Relaxed point defects in Bi2GeTeO8 (C2)

Each is one defect in a periodic cell, named by the atoms that it adds and removes. Nearby atoms may have rearranged, and its site needn't be the most stable one. Unless it was free, the lattice is the bulk crystal's, which may come from another functional.

One interstitial Cl atom (Bi10ClGe5O40Te5, charge -1), loosely relaxed in r2SCAN:
61
Lattice="-2.6467 5.6473 -7.6575 -2.6467 -5.6473 -7.6575 -7.5618 5.6473 4.2383" pbc="T T T"
O -5.694 0.584 -13.582
Cl -5.693 -1.085 -11.432
Bi -5.707 1.73 -11.411
O -7.997 2.349 -10.863
O -11.177 5.325 -10.821
O -5.564 3.351 -9.804
Ge -4.199 4.463 -9.571
Bi -4.177 -1.6 -9.402
Bi -7.697 4.1 -9.374
Ge -11.26 4.347 -9.302
O -5.75 0.581 -9.234
O -9.848 3.322 -8.997
O -3.983 -3.353 -7.96
O -4.172 5.256 -7.942
O -10.976 5.384 -7.872
O -7.839 -0.325 -7.78
O -7.497 2.352 -7.814
Te -6.205 0.985 -7.489
Bi -9.742 1.699 -7.367
Te -9.645 6.682 -7.434
O -4.658 -0.393 -7.194
O -4.849 2.293 -7.179
O -8.082 5.316 -7.027
O -2.46 3.333 -6.248
O -6.06 -2.289 -5.885
O -9.599 3.376 -5.775
Bi -4.649 4.062 -5.755
O -6.644 0.577 -5.726
O -10.179 6.281 -5.682
Ge -4.649 -1.245 -5.603
O -2.751 0.507 -5.553
Ge -8.196 4.412 -5.473
O -3.249 -2.3 -5.365
O -6.166 6.282 -5.278
O -9.784 0.568 -5.206
O -6.79 3.377 -5.167
O -10.352 9.034 -5.058
O -4.444 2.206 -4.081
O -4.691 -0.427 -3.992
O -8.015 8.024 -3.958
O -8.281 5.324 -3.919
Te -3.072 0.922 -3.768
O -1.456 -0.44 -3.563
Bi -6.636 1.702 -3.569
Bi -10.197 7.331 -3.556
Te -6.714 6.673 -3.524
Te -10.178 0.988 -3.435
O -1.71 2.205 -3.401
O -8.887 2.356 -3.135
O -5.36 5.362 -3.111
O -3.325 0.434 -1.983
O -6.54 3.344 -1.947
O -7.429 6.353 -1.81
Bi -8.673 4.13 -1.572
Ge -5.12 4.356 -1.647
O -6.222 0.741 -1.473
O -3.719 3.321 -1.3
O -8.368 2.356 -0.089
Bi -3.562 1.665 0.26
O -5.717 2.392 0.683
Bi -5.56 4.127 2.195

One interstitial Cl atom (Bi10ClGe5O40Te5, charge +1), loosely relaxed in r2SCAN:
61
Lattice="-2.6467 5.6473 -7.6575 -2.6467 -5.6473 -7.6575 -7.5618 5.6473 4.2383" pbc="T T T"
O -5.819 0.611 -13.569
Bi -5.702 1.674 -11.454
O -7.96 2.289 -10.951
O -11.29 5.326 -10.733
O -5.562 3.363 -9.852
Ge -4.179 4.432 -9.583
Bi -4.247 -1.54 -9.536
Bi -7.746 3.776 -9.364
O -5.808 0.566 -9.277
Ge -11.32 4.445 -9.149
O -9.576 6.423 -9
O -9.939 3.373 -8.872
O -3.958 -3.269 -7.982
O -4.215 5.327 -8.006
O -7.539 2.284 -7.779
O -7.768 -0.368 -7.746
O -11.395 5.362 -7.583
Te -6.179 0.946 -7.495
O -11.116 8.073 -7.531
Bi -9.803 1.677 -7.277
O -4.589 -0.347 -7.214
O -4.894 2.334 -7.187
Te -9.83 6.718 -7.145
O -8.352 5.364 -6.961
O -2.529 3.428 -6.049
O -6.012 -2.222 -5.825
O -6.629 0.593 -5.722
O -9.662 3.342 -5.714
Bi -4.64 4.15 -5.71
Ge -4.555 -1.231 -5.64
O -2.467 0.61 -5.633
O -3.192 -2.308 -5.364
Ge -8.3 4.424 -5.438
O -6.22 6.243 -5.357
O -10.375 6.25 -5.439
O -6.845 3.431 -5.255
O -9.674 0.617 -5.168
O -10.321 9.073 -5.022
O -4.402 2.364 -4.214
O -4.502 -0.287 -4.12
Te -3.025 1.065 -3.928
O -8.266 5.304 -3.861
O -7.955 7.984 -3.88
Bi -6.728 1.831 -3.776
Te -6.667 6.596 -3.584
O -1.473 -0.288 -3.484
O -1.744 2.42 -3.529
Te -10.207 1.019 -3.42
Bi -10.203 7.414 -3.415
O -5.081 5.28 -3.33
O -8.9 2.383 -3.092
O -3.302 0.776 -2.074
O -6.503 3.403 -2.025
O -7.033 6.211 -1.802
Cl -5.111 0.905 -1.713
Ge -5.103 4.452 -1.71
Bi -8.606 4.105 -1.543
O -3.707 3.399 -1.398
Bi -3.482 1.828 0.351
O -5.808 2.368 0.796
Bi -5.558 4.149 2.287

One interstitial Cl atom (Bi10ClGe5O40Te5, atomic moments summing to 0.9 μB), loosely relaxed in r2SCAN:
61
Lattice="-2.6467 5.6473 -7.6575 -2.6467 -5.6473 -7.6575 -7.5618 5.6473 4.2383" pbc="T T T"
O -5.682 0.597 -13.578
Cl -5.64 -0.969 -11.419
Bi -5.737 1.817 -11.398
O -7.994 2.346 -10.871
O -11.17 5.307 -10.861
O -5.567 3.387 -9.789
Ge -4.182 4.477 -9.564
Bi -7.697 4.108 -9.359
Ge -11.216 4.295 -9.38
Bi -4.146 -1.614 -9.344
O -5.748 0.616 -9.227
O -9.821 3.282 -9.027
O -3.98 -3.352 -7.94
O -11.042 5.255 -7.866
O -4.189 5.266 -7.936
O -7.843 -0.325 -7.764
O -7.505 2.364 -7.795
Te -6.208 0.998 -7.485
Te -9.688 6.661 -7.402
Bi -9.745 1.689 -7.349
O -4.647 -0.368 -7.185
O -4.848 2.307 -7.174
O -8.114 5.312 -7.028
O -2.46 3.328 -6.232
O -6.065 -2.286 -5.889
O -9.592 3.356 -5.762
Bi -4.644 4.063 -5.785
O -6.644 0.576 -5.721
O -10.255 6.236 -5.678
Ge -4.669 -1.224 -5.601
O -2.697 0.557 -5.551
Ge -8.189 4.393 -5.476
O -3.255 -2.263 -5.372
O -6.134 6.259 -5.291
O -9.811 0.554 -5.208
O -6.774 3.374 -5.18
O -10.356 9.024 -5.054
O -4.412 2.282 -4.081
O -4.684 -0.379 -4.004
O -8.267 5.32 -3.93
O -8.008 8.003 -3.95
Te -3.062 0.961 -3.77
O -1.467 -0.415 -3.551
Bi -6.619 1.711 -3.591
Te -6.69 6.659 -3.548
Bi -10.213 7.321 -3.542
Te -10.174 0.987 -3.431
O -1.709 2.259 -3.398
O -8.869 2.346 -3.149
O -5.28 5.301 -3.133
O -3.362 0.491 -1.986
O -6.541 3.322 -1.932
O -7.316 6.286 -1.819
Bi -8.674 4.126 -1.577
Ge -5.139 4.345 -1.615
O -6.401 0.654 -1.473
O -3.71 3.337 -1.317
O -8.398 2.318 -0.089
Bi -3.554 1.671 0.254
O -5.742 2.357 0.673
Bi -5.568 4.12 2.187
